Relaxed structures: K2CaH2Cl2

In K2CaH2Cl2, every K atom was replaced by Na, Rb or Cs. Each began in the structure of K2CaH2Cl2, and the atoms and the lattice relaxed within its symmetry.

K2CaH2Cl2 (P4/mmm), unstable to distortion according to a learned potential, relaxed in PBE+D3(BJ) (VASP):
{"group": "P4/mmm", "cell": {"a": 4.41, "c": 9.297}, "sites": [["Ca", "1b", 0, 0, 0.5], ["Cl", "2g", 0, 0, 0.2064], ["H", "2e", 0, 0.5, 0.5], ["K", "2h", 0.5, 0.5, 0.26]]}

K2CaH2Cl2 (P4/mmm), unstable to distortion according to a learned potential, relaxed in LDA (SIESTA):
{"group": "P4/mmm", "cell": {"a": 4.305, "c": 8.981}, "sites": [["Ca", "1b", 0, 0, 0.5], ["Cl", "2g", 0, 0, 0.2023], ["H", "2e", 0, 0.5, 0.5], ["K", "2h", 0.5, 0.5, 0.2574]]}

Na2CaH2Cl2 (P4/mmm), unstable to distortion according to a learned potential, relaxed in LDA (SIESTA):
{"group": "P4/mmm", "cell": {"a": 4.078, "c": 8.951}, "sites": [["Ca", "1b", 0, 0, 0.5], ["Cl", "2g", 0, 0, 0.2021], ["H", "2e", 0, 0.5, 0.5], ["Na", "2h", 0.5, 0.5, 0.2614]]}

Rb2CaH2Cl2 (P4/mmm), unstable to distortion according to a learned potential, relaxed in LDA (SIESTA):
{"group": "P4/mmm", "cell": {"a": 4.445, "c": 9.009}, "sites": [["Ca", "1b", 0, 0, 0.5], ["Cl", "2g", 0, 0, 0.2029], ["H", "2e", 0, 0.5, 0.5], ["Rb", "2h", 0.5, 0.5, 0.2541]]}

Cs2CaH2Cl2 (P4/mmm), unstable to distortion according to a learned potential, relaxed in LDA (SIESTA):
{"group": "P4/mmm", "cell": {"a": 4.628, "c": 9.1}, "sites": [["Ca", "1b", 0, 0, 0.5], ["Cl", "2g", 0, 0, 0.2062], ["Cs", "2h", 0.5, 0.5, 0.251], ["H", "2e", 0, 0.5, 0.5]]}

Rb2CaH2Cl2 (P4/mmm), held on the lattice of K2CaH2Cl2, relaxed in PBE+D3(BJ) (VASP):
{"group": "P4/mmm", "cell": {"a": 4.41, "c": 9.297}, "sites": [["Ca", "1b", 0, 0, 0.5], ["Cl", "2g", 0, 0, 0.2032], ["H", "2e", 0, 0.5, 0.5], ["Rb", "2h", 0.5, 0.5, 0.2534]]}

Rb2CaH2Cl2 (P4/mmm), held on the lattice of K2CaH2Cl2, relaxed in LDA (SIESTA):
{"group": "P4/mmm", "cell": {"a": 4.305, "c": 8.977}, "sites": [["Ca", "1b", 0, 0, 0.5], ["Cl", "2g", 0, 0, 0.1989], ["H", "2e", 0, 0.5, 0.5], ["Rb", "2h", 0.5, 0.5, 0.2519]]}
